Relaxed structures: AlAs0.9375P0.0625/In0.1875Ga0.8125As on GaAs(001)

Each layer is strained to the substrate's lattice, and an alloy is one quasirandom cell.

A superlattice of the two layers (Al24As47Ga20In4P), relaxed in r2SCAN:
96
Lattice="7.9917 0 0 0 7.9917 0 0 0 34.3923" pbc="T T T"
Al 0 0.001 0.659
Al 3.996 0 0.659
Al 0 3.995 0.667
Al 3.996 3.997 0.697
As 1.996 0.002 2.083
As 5.996 0.002 2.083
As 1.988 3.994 2.099
As 6.003 3.994 2.099
Al 1.991 1.995 3.516
Al 6.001 1.995 3.516
Al 1.994 5.997 3.508
Al 5.998 5.997 3.508
As 0 1.996 4.95
As 3.996 1.997 4.925
As 0 5.995 4.931
As 3.996 5.995 4.922
Al 3.996 3.997 6.344
Al 3.996 7.991 6.343
Al 0 4.006 6.362
Al 0 7.981 6.362
As 2.007 4.006 7.774
As 5.985 4.006 7.774
As 2.006 7.981 7.77
As 5.986 7.981 7.77
Al 2 1.995 9.173
Al 5.992 1.995 9.173
Al 2.04 5.997 9.21
Al 5.952 5.997 9.21
As 0 1.994 10.591
As 3.996 1.988 10.585
As 0 5.997 10.588
P 3.996 6.003 10.581
Al 3.996 4.039 11.936
Al 0 3.999 12.002
Al 3.996 7.948 11.976
Al 0 7.988 12.014
As 2.025 4.004 13.381
As 5.967 4.004 13.381
As 2.007 7.983 13.421
As 5.985 7.983 13.421
Al 2.022 2.016 14.813
Al 5.97 2.016 14.813
Al 2.012 5.975 14.829
Al 5.98 5.975 14.829
As 0 2.094 16.181
As 0 5.899 16.203
As 3.996 1.998 16.261
As 3.996 5.993 16.265
In 0 0.006 17.724
Ga 3.996 0 17.689
Ga 0 3.991 17.717
Ga 3.996 3.995 17.686
As 2.023 3.994 19.131
As 5.969 3.994 19.13
As 2.113 0.001 19.213
As 5.878 0.001 19.213
Ga 2.056 2.015 20.586
Ga 5.936 2.015 20.586
Ga 2.055 5.977 20.583
Ga 5.937 5.977 20.583
As 0 1.999 21.886
As 0 5.992 21.885
As 3.996 2.011 22.099
As 3.996 5.98 22.096
In 0 -0.001 23.518
In 0 3.996 23.52
Ga 3.996 3.996 23.529
Ga 3.996 7.991 23.534
As 2.102 3.996 25.039
As 5.889 3.996 25.039
As 2.088 0 25.06
As 5.903 0 25.06
Ga 2.053 2.011 26.46
Ga 5.939 2.011 26.46
Ga 2.052 5.98 26.46
Ga 5.939 5.98 26.46
As 0 2.085 27.79
As 0 5.907 27.791
As 3.996 1.996 27.952
As 3.996 5.996 27.952
In 0 0 29.323
Ga 0 3.996 29.307
Ga 3.996 0 29.374
Ga 3.996 3.997 29.365
As 1.986 3.996 30.767
As 6.006 3.996 30.767
As 2.077 0.001 30.859
As 5.915 0.001 30.859
Ga 2.007 2.019 32.227
Ga 5.985 2.019 32.227
Ga 2.004 5.974 32.225
Ga 5.988 5.974 32.225
As 0 2.002 33.637
As 0 5.99 33.639
As 3.996 2.021 33.661
As 3.996 5.972 33.66
